Relaxed surfaces of ScF3 (Pm-3m)

Miller indices refer to the conventional cell with roughly a = 4.0 Å. A slab's termination, or an adsorbate's site, needn't be the most stable one. Unless it was free, the lattice is the bulk crystal's, which may come from another functional.

A (100) slab (24 F and 8 Sc atoms), relaxed in r2SCAN:
32
Lattice="5.6999 0 0 0 5.6999 0 0 0 31.0219" pbc="T T F"
F 0 0 7.392
Sc 0 0 9.221
F 1.459 1.459 9.371
F 4.241 1.459 9.371
F 1.459 4.241 9.371
F 4.241 4.241 9.371
Sc 2.85 2.85 9.64
F 0 0 11.386
F 2.85 2.85 11.565
Sc 0 0 13.364
F 1.428 1.428 13.49
F 4.272 1.428 13.49
F 1.428 4.272 13.49
F 4.272 4.272 13.49
Sc 2.85 2.85 13.619
F 0 0 15.425
F 2.85 2.85 15.597
Sc 0 0 17.403
F 1.422 1.422 17.532
F 4.278 1.422 17.532
F 1.422 4.278 17.532
F 4.278 4.278 17.532
Sc 2.85 2.85 17.657
F 0 0 19.456
F 2.85 2.85 19.636
Sc 0 0 21.381
F 1.391 1.391 21.65
F 4.309 1.391 21.65
F 1.391 4.309 21.65
F 4.309 4.309 21.65
Sc 2.85 2.85 21.801
F 2.85 2.85 23.63

A (100) slab (12 F and 4 Sc atoms), relaxed in r2SCAN with the first 8 atoms held:
16
Lattice="4.0305 0 0 0 4.0305 0 0 0 29.0066" pbc="T T F"
F 0 0 11.48
Sc 0 0 13.496
F 2.015 0 13.496
F 0 2.015 13.496
F 0 0 15.511
Sc 0 0 17.526
F 2.015 0 17.526
F 0 2.015 17.526
F 0 0 7.431
Sc 0 0 9.334
F 2.015 0 9.511
F 0 2.015 9.511
F 0 0 19.661
Sc 0 0 21.586
F 2.015 0 21.978
F 0 2.015 21.978

A (110) slab (15 F and 5 Sc atoms), relaxed in r2SCAN:
20
Lattice="4.0305 0 0 0 5.6999 0 0 0 29.1499" pbc="T T F"
F 0 2.739 7.125
Sc 0 2.698 8.943
F 2.015 2.691 9.13
F 0 1.145 10.205
F 0 4.219 10.24
Sc 0 5.552 11.732
F 2.015 5.556 11.777
F 0 1.302 13.13
F 0 4.116 13.143
Sc 0 2.703 14.575
F 2.015 2.699 14.575
F 0 1.302 16.02
F 0 4.116 16.007
Sc 0 5.552 17.418
F 2.015 5.556 17.373
F 0 1.145 18.945
F 0 4.219 18.91
F 2.015 2.691 20.02
Sc 0 2.698 20.207
F 0 2.739 22.025
